Relaxed structures: P63/mmc TaS2(0001) on P63/mmc MoSe2(0001)

1 cell of TaS2(0001) on 1 of MoSe2(0001), with [1-210] along [11-20]; the film is strained by −0.4% and −0.4% in the plane and +0.4% along its normal. The learned potential PET-MAD placed the film on the substrate, for up to three pairs of terminations. DFT then relaxed up to 6 Å on each side of the interface, with the rest of the substrate held and the rest of the film rigid, and the same atoms of each slab alone.

The interface (4 Mo, 4 S, 8 Se and 2 Ta atoms), relaxed in r2SCAN+rVV10:
18
Lattice="3.31 0 0 -1.655 2.8665 0 0 0 50.4" pbc="T T F"
Se 1.66 0.955 7.603
Mo 0.003 1.91 9.258
Se 1.657 0.954 10.907
Se 0 1.911 14.191
Mo 1.655 0.956 15.851
Se 0 1.911 17.51
Se 1.655 0.956 20.754
Mo 0 1.911 22.414
Se 1.655 0.956 24.073
Se 0.011 1.939 27.295
Mo 1.667 0.984 28.95
Se 0.011 1.94 30.602
S 0.011 0.045 33.639
Ta 1.657 1.006 35.196
S 0.012 0.044 36.752
S 0.026 1.95 39.714
Ta 1.682 0.991 41.264
S 0.028 1.944 42.827

The slab of P63/mmc MoSe2(0001) alone (4 Mo and 8 Se atoms), relaxed in r2SCAN+rVV10:
12
Lattice="3.31 0 0 -1.655 2.8665 0 0 0 38.4" pbc="T T F"
Se 1.66 0.955 7.663
Mo 0.003 1.91 9.318
Se 1.657 0.954 10.967
Se 0 1.911 14.252
Mo 1.655 0.956 15.911
Se 0 1.911 17.57
Se 1.655 0.956 20.815
Mo 0 1.911 22.474
Se 1.655 0.956 24.133
Se -0.004 1.917 27.405
Mo 1.651 0.962 29.062
Se -0.004 1.918 30.717

The strained slab of P63/mmc TaS2(0001) alone (4 S and 2 Ta atoms), relaxed in r2SCAN+rVV10:
6
Lattice="3.31 0 0 -1.655 2.8665 0 0 0 22.4" pbc="T T F"
S 0.006 0.051 6.6
Ta 1.65 1.012 8.16
S 0.005 0.05 9.713
S 0.015 1.966 12.685
Ta 1.671 1.008 14.234
S 0.017 1.96 15.798
